Relaxed structures: amorphous SiO2/HfO2 with an oxide layer of 50% Ac and 50% Ce

Each slab has the added oxide between SiO2 below and HfO2 above. Learned potentials melted, quenched and relaxed it. DFT then relaxed only its middle, for up to 12 steps.

A slab (Ac4Ce4Hf24O110Si24), relaxed in r2SCAN:
166
Lattice="10.5 0 0 0 10.5 0 0 0 30" pbc="T T F"
O 1.498 8.148 5.303
O 4.139 8.991 5.433
O 9.318 9.075 5.405
O 3.448 6.298 5.723
O 6.758 9.815 5.672
Si 2.994 7.885 5.906
Si 0.307 8.926 6.094
O 0.81 10.486 6.197
Si 8.231 9.89 6.331
Si 5.265 9.789 6.359
O 5.073 0.924 6.533
O 8.931 0.849 6.722
O 4.364 3.748 6.763
O 0.397 2.699 6.975
Si 3.603 5.219 6.984
Si 0.012 1.104 7.086
Si 4.455 2.186 7.37
O 2.082 4.79 7.414
O 2.825 8.132 7.514
O 10.45 8.149 7.512
O 2.952 1.601 7.569
O 5.263 8.869 7.736
O 8.076 9.159 7.764
Si 1.056 3.74 8.084
O 4.382 6.175 8.091
O 8.307 6.559 8.183
Si 9.045 8.014 8.342
Si 4.171 7.804 8.372
O 0.596 0.721 8.584
O 5.297 2.321 8.769
Si 2.056 1.378 8.902
O 6.665 4.502 8.884
O 10.365 4.466 8.89
O 1.78 2.926 9.321
Si 7.573 5.737 9.402
Si 5.896 3.398 9.814
O 2.986 0.581 9.902
O 3.914 8.182 9.924
O 9.317 8.312 9.905
O 6.672 6.828 10.208
Si 9.934 4.172 10.432
O 4.583 4.093 10.53
O 8.559 5.029 10.52
O 9.846 2.592 10.876
O 6.763 2.857 11.047
O 9.19 0.044 11.408
O 0.456 4.89 11.43
Si 9.155 8.915 11.393
Si 2.798 0.761 11.494
Si 3.825 8.493 11.521
O 1.197 0.684 11.7
Si 10.18 1.266 11.791
Si 6.618 7.239 11.792
Si 3.937 3.703 11.945
O 3.25 2.219 12.002
O 3.723 10.059 12.032
O 2.451 7.9 12.12
O 7.758 8.396 12.051
O 5.171 7.884 12.159
O 2.884 4.872 12.294
O 10.354 8.35 12.296
Si 1.348 4.972 12.745
O 6.885 5.962 12.701
Ce 7.123 3.808 13.04
Si 1.176 7.955 13.13
O 4.905 3.637 13.238
O 10.031 1.673 13.349
O 1.048 6.343 13.538
O 1.171 3.71 13.781
O 9.146 4.122 13.752
Si 10.215 3.023 14.244
O 1.237 8.722 14.516
O 7.337 2.285 14.645
O 6.339 10.179 14.885
Ce 3.397 3.103 15.109
Si 7.278 0.867 15.495
O 6.722 5.534 15.493
O 2.723 1.213 15.626
Ac 7.943 8.084 15.57
O 8.717 0.143 15.693
O 10.251 2.754 15.805
O 3.172 5.15 15.786
O 9.392 6.011 15.795
Ac 1.192 6.667 16.248
Ac 0.518 0.076 16.435
O 4.936 3.256 16.38
Ce 8.393 4.388 16.416
Ac 4.502 10.059 16.512
O 6.53 1.231 16.926
Ce 5.095 5.613 16.868
O 6.053 8.004 16.972
O 2.885 8.229 17.019
O 9.951 8.409 16.966
O 6.704 4.508 17.974
Hf 6.041 2.566 18.423
O 9.161 4.575 18.426
O 4.217 1.446 18.505
O 1.047 1.599 18.627
O 8.051 6.974 18.625
O 4.584 6.747 18.75
O 1.055 6.909 18.724
O 8.141 2.108 18.792
O 4.364 4.045 18.792
O 1.234 4.132 18.826
O 1.1 9.459 18.765
O 8.048 9.521 18.847
O 4.577 9.327 18.876
Hf 9.76 8.123 19.045
Hf 2.813 8.062 19.082
Hf 6.378 8.118 19.09
Hf 2.764 2.808 19.232
Hf 9.97 2.876 19.186
Hf 8.048 5.422 20.107
O 6.178 1.392 20.161
Hf 1.037 0.202 20.342
Hf 4.513 0.234 20.332
Hf 7.998 0.405 20.294
Hf 1.058 5.534 20.313
Hf 4.655 5.382 20.351
O 2.831 6.57 20.506
O 6.372 6.639 20.484
O 9.76 6.585 20.466
O 2.767 1.377 20.636
O 9.832 1.356 20.571
O 6.375 4.122 20.687
O 2.788 9.34 20.745
O 9.87 9.337 20.738
O 2.845 4.065 20.826
O 9.831 4.062 20.8
O 6.307 9.425 20.772
O 1.076 0.008 22.429
O 4.561 0.001 22.423
O 8.081 0.003 22.428
O 1.077 5.257 22.423
O 4.577 5.253 22.427
O 8.059 5.256 22.428
O 1.071 2.734 22.626
O 4.57 2.724 22.61
O 8.066 2.73 22.616
O 1.076 7.98 22.616
O 4.574 7.976 22.618
O 8.077 7.98 22.625
Hf 2.824 3.847 22.907
Hf 6.316 3.849 22.911
Hf 9.818 3.845 22.909
Hf 2.825 9.098 22.909
Hf 6.324 9.091 22.907
Hf 9.828 9.099 22.915
Hf 1.072 1.261 24.012
Hf 4.568 1.26 24.004
Hf 8.069 1.263 24.006
Hf 1.076 6.513 24.006
Hf 4.573 6.51 24.01
Hf 8.072 6.509 24.012
O 2.825 2.412 24.435
O 6.316 2.41 24.435
O 9.814 2.41 24.434
O 2.825 5.22 24.378
O 6.318 5.218 24.389
O 9.821 5.22 24.375
O 2.823 7.662 24.436
O 6.322 7.66 24.438
O 9.828 7.66 24.438
O 2.82 10.469 24.384
O 6.318 10.469 24.371
O 9.826 10.471 24.386

A slab (Ac4Ce4Hf24O110Si24), relaxed in r2SCAN:
166
Lattice="10.5 0 0 0 10.5 0 0 0 30" pbc="T T F"
O 9.98 6.447 5.351
O 8.835 9.25 5.372
O 1.002 4.284 5.697
O 8.344 1.584 5.778
Si 9.176 7.733 5.989
O 3.7 4.014 6.115
O 8.813 4.104 6.093
O 5.351 8.254 6.145
O 4.013 0.08 6.153
O 2.123 1.965 6.218
Si 10.143 5.045 6.191
O 7.734 7.048 6.182
Si 8.335 0.041 6.301
O 6.27 3.27 6.363
Si 2.203 3.553 6.523
Si 7.845 2.907 6.614
O 1.362 9.98 6.577
O 6.756 10.362 6.64
O 5.545 5.747 6.733
Si 2.582 0.539 6.805
Si 5.262 9.753 6.769
Si 5.084 4.227 6.931
Si 6.294 7.138 6.863
O 10.095 8.07 7.286
O 9.394 0.018 7.556
Si 0.196 9.522 7.642
O 10.331 5.324 7.794
O 1.98 3.914 8.111
O 7.871 2.614 8.229
O 2.798 0.661 8.404
O 6.611 7.559 8.41
O 4.989 9.603 8.356
O 4.756 4.007 8.5
Si 0.583 4.335 8.84
O 10.26 2.956 9.013
O 0.914 9.46 9.09
Si 5.703 8.546 9.313
Si 8.738 3.029 9.516
Si 2.23 10.243 9.656
O 8.496 4.598 9.922
O 3.183 8.9 10.048
Si 5.103 4.02 10.06
O 0.864 5.12 10.205
O 6.053 5.322 10.32
O 5.885 2.676 10.496
O 8.364 2.074 10.758
O 6.009 8.646 10.83
O 1.938 0.589 10.949
O 3.808 4.172 10.981
Si 7.514 5.245 11.05
O 3.841 6.75 11.385
O 7.829 6.795 11.417
Si 2.846 8.012 11.407
O 1.338 7.397 11.472
Si 7.053 2.524 11.629
Si 0.844 5.811 11.685
Si 3.618 5.289 12.143
Si 7.069 8.112 12.052
O 7.367 4.053 12.184
O 8.054 9.377 12.191
O 10.025 5.549 12.524
O 2.062 5.159 12.573
O 3.207 9.062 12.603
O 6.624 1.435 12.7
Ce 1.324 0.453 13.085
O 9.57 1.122 13.249
O 10.396 9.253 13.245
O 4.585 5.234 13.383
O 6.452 7.615 13.429
Si 8.991 10.125 13.379
Si 5.766 1.277 14.095
O 4.442 2.142 14.114
O 1.587 2.2 14.077
Si 3.844 9.305 14.133
O 5.312 10.135 14.168
Ac 9.341 7.221 14.384
O 2.779 10.345 14.731
Ac 10.487 3.769 14.806
Hf 5.598 6.22 14.802
O 3.987 7.847 14.787
O 8.323 9.656 14.765
O 7.396 5.396 14.925
O 0.529 5.922 15.188
O 6.797 1.639 15.298
Ce 3.113 2.182 15.909
O 5.123 4.471 15.934
O 2.05 3.943 16.096
O 0.82 8.466 16.1
Ce 6.925 3.725 16.411
Ac 2.385 6.522 16.452
Ac 6.599 9.585 16.508
O 5.535 7.06 16.684
O 8.612 7.745 16.746
O 1.491 1.159 17.038
O 8.943 4.654 16.993
O 4.843 0.933 17.114
Hf 10.093 9.056 17.368
O 8.69 0.097 17.541
Hf 8.498 6.192 18.189
O 6.697 5.112 18.316
O 3.617 5.351 18.376
O 3.228 2.553 18.641
O 3.63 7.984 18.569
O 6.833 2.519 18.672
Hf 5.187 6.588 18.66
O 10.097 7.498 18.761
Hf 1.567 1.273 18.947
O 7 7.697 18.852
Hf 4.906 1.379 19.014
O 10.158 2.194 18.973
O 0.687 9.886 19.107
Hf 8.368 1.175 19.198
O 6.4 10.484 19.356
O 3.335 0.208 19.751
O 1.183 4.953 19.922
O 8.691 4.954 19.938
Hf 6.802 3.981 20.245
Ce 3.194 4.25 20.151
Hf 3.286 8.815 20.278
Hf 10.269 3.699 20.395
O 5.279 5.31 20.411
Hf 10.276 8.625 20.438
Hf 7.01 8.882 20.439
O 8.756 10.1 20.382
O 5.169 2.616 20.734
O 1.489 2.45 20.827
O 5.098 8.051 20.802
O 8.413 2.517 20.881
O 1.613 7.887 20.904
O 8.566 7.649 20.969
O 3.312 3.731 22.518
O 6.817 3.735 22.52
O 10.314 3.732 22.515
O 3.328 8.985 22.526
O 6.823 8.986 22.53
O 10.319 8.981 22.527
O 3.319 1.209 22.715
O 6.819 1.212 22.722
O 10.319 1.208 22.709
O 3.319 6.461 22.713
O 6.819 6.462 22.72
O 10.319 6.461 22.713
Hf 1.568 2.326 23
Hf 5.068 2.327 23.006
Hf 8.57 2.327 23.003
Hf 1.569 7.577 23.008
Hf 5.07 7.578 23.012
Hf 8.57 7.58 23.013
Hf 3.315 4.991 24.099
Hf 6.817 4.992 24.104
Hf 10.316 4.99 24.098
Hf 3.32 10.243 24.107
Hf 6.82 10.244 24.111
Hf 10.321 10.245 24.105
O 1.567 0.894 24.531
O 5.067 0.894 24.535
O 8.574 0.895 24.532
O 1.565 3.701 24.468
O 5.066 3.701 24.473
O 8.568 3.703 24.472
O 1.568 6.141 24.529
O 5.064 6.141 24.535
O 8.57 6.142 24.533
O 1.572 8.952 24.477
O 5.071 8.954 24.482
O 8.571 8.953 24.485

A slab (Ac4Ce4Hf24O110Si24), relaxed in r2SCAN:
166
Lattice="10.5 0 0 0 10.5 0 0 0 30" pbc="T T F"
O 6.786 10.088 5.371
O 1.712 0.873 5.499
O 9.535 0.22 5.576
O 4.285 0.281 5.564
O 4.627 8.132 5.63
O 7.779 2.079 5.93
O 3.583 2.873 5.923
O 4.343 5.45 5.878
O 2.183 6.984 5.946
Si 5.308 9.598 5.982
Si 8.001 0.454 6.109
Si 3.167 1.306 6.132
Si 0.483 0.132 6.311
Si 3.774 6.914 6.342
O 9.868 6.897 6.255
O 8.024 4.979 6.522
O 0.832 9.074 6.584
Si 4.42 4.039 6.706
Si 0.841 7.464 6.734
Si 7.532 3.424 6.854
O 5.934 3.531 6.912
Si 8.569 6.41 7.145
O 7.524 7.674 7.387
O 5.565 9.463 7.579
O 7.997 10.326 7.638
O 3.092 1.121 7.737
O 0.487 0.898 7.758
O 3.866 6.94 7.986
Si 7.041 9.083 8.14
O 8.294 2.97 8.206
O 3.903 4.361 8.22
O 1.005 6.893 8.257
Si 1.804 0.98 8.702
O 9.058 6.115 8.655
O 0.112 3.998 9.14
Si 3.947 5.738 9.093
Si 10.3 6.907 9.356
Si 9.207 3.236 9.537
O 1.999 2.377 9.612
O 10.211 8.489 9.71
O 7.075 9.008 9.74
O 1.749 10.241 9.719
O 2.568 5.219 9.916
Si 1.537 3.898 9.983
O 5.251 5.907 9.973
O 9.65 1.966 10.456
O 8.207 4.075 10.509
Si 0.719 9.374 10.636
O 10.474 6.218 10.772
Si 6.444 9.312 11.22
O 5.734 0.274 11.31
Si 5.602 6.51 11.437
O 5.327 8.102 11.441
O 1.744 8.462 11.539
O 1.079 4.035 11.559
O 10.238 10.238 11.553
O 7.167 6.174 11.692
Si 9.972 1.29 11.934
Si 7.895 4.738 11.935
Si 0.284 5.34 12.074
O 4.581 5.732 12.437
Ce 5.504 2.074 12.489
O 7.432 9.139 12.477
O 9.316 5.022 12.742
O 8.625 1.518 12.83
O 0.729 1.755 12.796
O 6.927 3.886 12.9
O 1.228 6.283 12.984
Si 1.793 7.851 13.029
O 3.641 2.104 13.126
O 3.267 7.565 13.745
Si 4.402 6.334 13.961
O 0.898 8.616 14.084
O 6.481 1.14 14.191
Hf 1.888 2.348 14.31
O 5.878 6.857 14.338
Si 8.111 1.434 14.393
Ce 6.648 9.089 14.529
O 1.066 4.041 14.658
O 3.795 5.306 15.034
O 8.628 0.067 15.136
O 8.436 2.706 15.323
Ac 7.783 5.297 15.331
Ce 1.525 6.02 15.467
O 9.954 6.45 15.515
O 1.169 1.064 15.639
O 3.551 2.425 15.87
O 7.841 7.995 15.92
Ce 10.004 8.691 15.895
O 5.235 9.178 15.988
Ac 3.222 10.419 16.554
O 1.478 8.101 16.694
O 5.949 4.66 16.826
Hf 3.939 3.91 17.026
O 2.216 4.992 17.096
Ac 9.816 1.575 17.272
O 10.076 9.518 17.889
Ac 6.387 8.341 18.252
O 4.893 0.12 18.432
O 7.854 6.266 18.442
O 10.313 3.565 18.47
O 2.625 3.219 18.581
O 7.654 10.427 18.62
O 7.757 2.889 18.67
O 10.489 6.529 18.654
O 2.326 9.962 18.655
O 5.125 3.126 18.793
Hf 6.642 4.707 18.793
O 2.473 6.723 18.865
Hf 1.135 8.302 18.876
Hf 1.236 4.893 19.042
Hf 6.323 1.395 19.223
O 5.141 5.858 19.317
O 9.984 1.271 19.843
O 4.816 8.481 20.081
Hf 9.182 3.128 20.228
Hf 9.072 6.598 20.161
Hf 8.951 10.075 20.211
Hf 3.649 10.162 20.197
Hf 3.584 2.873 20.291
Hf 3.739 6.808 20.334
O 10.188 8.436 20.326
O 7.661 4.764 20.636
O 10.283 4.872 20.604
O 7.696 8.277 20.552
O 4.935 1.317 20.665
O 2.397 1.354 20.727
O 2.618 4.795 20.687
O 2.353 8.436 20.743
O 7.628 1.328 20.788
O 3.575 3.096 22.368
O 8.826 3.092 22.364
O 3.576 6.594 22.366
O 8.825 6.591 22.365
O 3.575 10.093 22.367
O 8.825 10.09 22.365
O 1.047 3.092 22.563
O 6.298 3.091 22.562
O 1.047 6.593 22.562
O 6.296 6.591 22.56
O 1.047 10.094 22.562
O 6.296 10.092 22.56
Hf 7.41 1.341 22.847
Hf 7.411 4.841 22.847
Hf 2.161 8.344 22.85
Hf 7.41 8.342 22.847
Hf 2.159 1.343 22.851
Hf 2.16 4.845 22.851
Hf 4.825 3.092 23.952
Hf 10.073 3.091 23.951
Hf 4.824 6.591 23.951
Hf 10.072 6.591 23.95
Hf 4.824 10.091 23.952
Hf 10.074 10.091 23.951
O 3.526 1.345 24.325
O 8.775 1.344 24.322
O 3.526 4.848 24.326
O 8.776 4.843 24.323
O 3.527 8.344 24.326
O 8.776 8.342 24.322
O 0.718 1.341 24.375
O 5.968 1.341 24.373
O 0.717 4.842 24.373
O 5.968 4.84 24.373
O 0.718 8.342 24.375
O 5.969 8.341 24.37

A slab (Ac4Ce4Hf24O110Si24), relaxed in r2SCAN:
166
Lattice="10.5 0 0 0 10.5 0 0 0 29" pbc="T T F"
O 10.209 9.089 5.079
O 5.078 9.391 5.144
O 7.659 10.104 5.069
O 9.969 1.146 5.166
O 5.818 1.536 5.184
O 4.571 6.675 5.26
O 2.568 8.235 5.279
O 1.618 2.688 5.429
Si 6.171 0 5.645
O 4.926 4.071 5.63
Si 9.177 10.267 5.599
O 2.42 5.132 5.67
Si 4.148 8.184 5.733
O 7.561 3.459 5.818
Si 1.2 8.951 5.793
O 1.77 10.483 5.805
Si 0.911 1.338 5.935
Si 6.017 2.934 6.023
Si 4.015 5.354 6.048
Si 1.333 4.062 6.264
O 10.188 4.301 6.271
Si 8.727 3.839 6.908
O 0.701 8.116 7.097
O 9.097 10.41 7.239
O 6.209 0.022 7.275
O 4.386 8.223 7.356
O 0.667 1.459 7.535
O 5.759 2.565 7.594
O 4.184 5.686 7.657
O 1.819 3.884 7.785
O 8.077 5.046 7.769
O 8.884 2.545 7.881
Si 9.695 1.157 8.125
Si 5.887 1.155 8.385
Si 4.749 7.035 8.416
O 6.361 6.863 8.626
Si 0.97 7.788 8.632
O 1.047 6.194 8.814
Si 7.274 5.611 9.048
O 4.497 0.734 9.132
Si 1.437 4.637 9.197
O 2.205 8.573 9.257
O 10.13 8.366 9.363
O 9.781 0.569 9.636
O 6.887 1.413 9.695
O 6.138 4.71 9.854
O 4.374 7.421 9.909
O 0.41 3.795 10.041
O 8.439 5.886 10.13
O 2.727 4.9 10.223
Si 9.833 9.587 10.35
Si 3.156 8.289 10.512
Si 3.95 0.702 10.672
O 2.842 1.755 11.023
O 3.576 9.677 11.122
O 8.441 9.348 11.151
Si 6.613 1.637 11.299
O 0.551 9.638 11.426
Si 5.887 4.666 11.454
O 5.244 0.88 11.685
Si 2.9 5.606 11.66
Si 8.535 5.577 11.71
O 2.736 7.249 11.684
O 6.343 3.158 11.829
Ac 0.987 2.691 12.124
O 4.459 5.208 12.058
O 9.111 4.17 12.243
O 6.942 5.655 12.234
O 7.822 1.083 12.261
O 9.375 6.775 12.381
Si 8.151 9.976 12.629
O 1.774 5.217 12.754
Si 0.626 9.697 13.069
O 1.51 0.463 13.434
O 7.036 9.269 13.504
O 9.534 9.928 13.492
Hf 0.206 6.396 13.723
Ce 5.178 7.782 13.685
O 1.108 8.296 13.741
O 2.679 2.874 14.023
O 4.187 9.464 14.002
Ce 8.305 3.186 14.244
Ce 3.672 1.111 14.338
O 6.397 2.443 14.641
O 10.317 4.73 14.777
O 9.329 1.627 15.161
O 6.488 7.246 15.165
O 9.801 7.189 15.335
O 3.907 7.058 15.353
O 2.801 0.181 16.004
Ac 2.667 4.305 16.121
Ac 8.116 8.875 16.06
O 8.095 4.125 16.196
O 5.231 4.84 16.245
Ac 2.034 8.416 16.288
O 4.185 2.195 16.378
Hf 5.989 3.058 16.558
Hf 9.496 5.605 16.66
Hf 5.399 6.791 16.899
Hf 9.495 1.608 17.172
O 0.904 5.377 17.299
O 7.893 6.812 17.339
O 0.924 2.222 17.366
O 7.457 1.867 17.463
O 5.932 8.82 17.517
O 0.286 7.826 17.801
O 9.437 10.273 17.809
Hf 2.853 1.089 17.88
O 3.515 6.202 17.889
O 1.704 9.936 18.082
O 2.913 3.195 18.502
O 5.651 3.316 18.578
O 5.842 6.119 18.749
O 9.425 5.326 18.774
O 4.266 0.265 18.927
O 9.423 2.602 18.999
Hf 0.563 6.431 19.295
Hf 0.241 9.374 19.329
Hf 7.418 2.719 19.389
Hf 0.922 2.963 19.369
Ce 4.258 4.884 19.422
Hf 7.829 6.487 19.396
Hf 5.869 9.797 19.387
O 9.451 7.778 19.824
O 1.543 1.187 19.898
O 7.001 0.865 19.975
O 1.666 4.763 20.013
O 1.633 8.035 20.017
O 6.838 8.162 20.042
O 7.304 4.592 20.087
O 0.335 2.815 21.619
O 5.585 2.817 21.623
O 0.34 6.318 21.622
O 5.588 6.316 21.622
O 0.338 9.82 21.622
O 5.588 9.819 21.624
O 2.863 2.817 21.821
O 8.114 2.816 21.819
O 2.867 6.315 21.82
O 8.116 6.316 21.817
O 2.866 9.817 21.82
O 8.115 9.817 21.826
Hf 1.753 1.065 22.105
Hf 7.003 1.066 22.109
Hf 1.753 4.566 22.106
Hf 7.002 4.566 22.106
Hf 1.755 8.066 22.106
Hf 7.004 8.066 22.108
Hf 4.338 2.816 23.21
Hf 9.59 2.815 23.207
Hf 4.341 6.315 23.209
Hf 9.589 6.315 23.207
Hf 4.34 9.816 23.209
Hf 9.592 9.815 23.21
O 0.388 1.067 23.579
O 3.195 1.067 23.632
O 5.636 1.068 23.581
O 8.447 1.068 23.634
O 0.385 4.566 23.577
O 3.194 4.567 23.635
O 5.636 4.565 23.579
O 8.444 4.566 23.63
O 0.387 8.067 23.578
O 3.196 8.067 23.631
O 5.637 8.064 23.58
O 8.446 8.063 23.634

A slab (Ac4Ce4Hf24O110Si24), relaxed in r2SCAN:
166
Lattice="10.5 0 0 0 10.5 0 0 0 30" pbc="T T F"
O 7.376 3.233 5.134
O 6.539 0.26 5.542
Si 7.037 1.801 5.919
O 9.09 5.178 6.034
O 6.461 5.6 6.088
Si 7.638 4.477 6.175
O 8.537 1.467 6.447
O 4.227 7.091 6.548
O 10.352 9.984 6.503
O 6.605 8.215 6.606
O 0.634 2.072 6.727
O 5.668 2.308 6.659
O 10.481 7.232 6.762
Si 6.073 9.755 6.758
Si 5.798 6.813 6.917
O 4.453 9.65 6.895
Si 9.944 0.983 7.033
O 2.06 8.692 7.029
O 3.15 3.108 7.124
O 0.946 4.693 7.136
Si 10.15 5.696 7.159
Si 0.469 8.68 7.279
Si 3.575 8.362 7.365
Si 1.544 3.213 7.465
O 7.687 3.846 7.673
Si 4.573 2.698 7.785
O 6.627 10.364 8.174
O 5.784 6.479 8.524
O 9.738 0.863 8.634
O 4.537 1.378 8.741
O 5.279 3.87 8.699
O 9.519 5.755 8.653
O 0.088 8.867 8.861
O 3.736 7.984 8.954
O 1.504 2.949 9.053
Si 6.876 3.673 9.057
Si 5.978 0.838 9.306
O 6.974 2.144 9.538
Si 4.802 7.04 9.718
Si 10.249 10.26 9.696
Si 8.775 5.711 10.042
O 7.429 4.761 10.115
O 1.118 0.456 10.258
Si 1.513 2.023 10.452
O 4.099 5.88 10.588
O 8.503 7.166 10.611
O 6.249 0.079 10.708
O 5.593 8.025 10.7
O 8.979 10.236 10.698
O 9.693 4.971 11.109
O 0.349 2.726 11.348
O 2.822 2.117 11.411
O 1.831 5.006 11.452
Si 7.635 10.389 11.581
Si 0.446 4.268 11.775
Si 3.348 5.44 11.967
Si 9 7.767 12.077
O 10.413 8.444 12.188
O 7.568 8.767 12.188
Si 5.974 8.078 12.263
O 4.048 4.083 12.572
O 5.965 6.582 12.815
O 7.601 0.771 12.868
Si 3.353 2.61 12.912
O 3.178 6.537 13.12
O 8.89 6.679 13.243
O 0.1 4.468 13.347
Ac 7.437 4.729 13.268
O 5.238 9.032 13.297
O 4.399 1.643 13.594
O 2.066 2.893 13.952
Ac 0.867 7.037 14.134
Ce 6.073 0.466 14.605
O 7.262 2.725 14.634
Si 0.695 3.524 14.582
O 10.009 2.456 14.818
Ce 4.794 7.153 14.97
O 7.006 5.922 15.194
Si 8.558 2.499 15.593
O 0.812 4.623 15.754
O 6.773 9.321 15.77
O 2.621 6.83 15.939
O 4.142 8.849 15.989
O 0.3 8.133 16.123
O 4.806 5.356 16.291
O 1.881 10.439 16.343
O 8.261 1.126 16.371
O 8.489 3.882 16.523
O 5.213 0.874 16.594
Hf 6.748 5.485 17.092
Hf 2.086 8.61 17.187
Ac 8.838 8.916 17.192
Ce 2.858 1.403 17.387
Hf 3.179 5.495 17.513
O 6.276 7.401 17.468
Hf 10.146 4.622 17.61
Hf 5.39 9.233 17.582
O 0.222 2.753 17.68
O 3.132 3.477 17.8
Ce 6.721 1.922 18.061
O 8.543 6.152 18.132
O 3.464 7.46 18.295
O 6.442 3.929 18.375
O 3.58 9.991 18.387
O 1.258 5.612 18.45
O 7.05 10.238 18.465
O 0.841 8.798 18.803
O 1.322 0.868 19.052
O 4.441 5.417 19.104
O 4.781 1.552 19.206
O 8.484 1.624 19.4
Hf 10.471 2.24 19.58
O 9.754 4.229 19.579
O 5.482 8.758 19.723
O 8.469 8.51 19.843
Hf 8.153 6.606 20.12
Hf 4.314 7.152 20.151
O 1.562 3.345 20.375
Ac 4.059 3.481 20.415
Hf 1.37 9.886 20.425
Hf 4.476 10.362 20.426
Hf 8.042 10.405 20.434
Hf 0.964 5.208 20.474
O 3.045 8.762 20.738
O 6.318 6.399 20.904
O 10.004 0.498 20.968
O 2.769 5.998 21.024
O 6.318 0.681 21.066
O 2.827 0.857 21.076
O 9.876 6.358 21.052
O 1.079 4.786 22.664
O 4.574 4.787 22.663
O 8.076 4.792 22.658
O 1.074 10.038 22.661
O 4.582 10.039 22.659
O 8.073 10.04 22.662
O 8.077 2.067 22.846
O 1.075 2.062 22.861
O 4.579 2.063 22.855
O 1.079 7.312 22.857
O 4.576 7.314 22.853
O 8.076 7.315 22.854
Hf 2.826 0.95 23.144
Hf 6.329 0.947 23.144
Hf 9.824 0.95 23.145
Hf 2.827 6.197 23.149
Hf 6.325 6.199 23.144
Hf 9.826 6.201 23.144
Hf 1.076 3.535 24.248
Hf 4.578 3.532 24.246
Hf 8.076 3.534 24.24
Hf 1.077 8.784 24.244
Hf 4.578 8.784 24.244
Hf 8.075 8.784 24.245
O 2.826 4.825 24.623
O 6.325 4.824 24.614
O 9.825 4.827 24.616
O 2.827 10.077 24.613
O 6.326 10.076 24.62
O 9.821 10.077 24.617
O 2.828 2.385 24.672
O 6.331 2.383 24.669
O 9.822 2.386 24.672
O 2.828 7.636 24.672
O 6.325 7.633 24.671
O 9.826 7.635 24.67
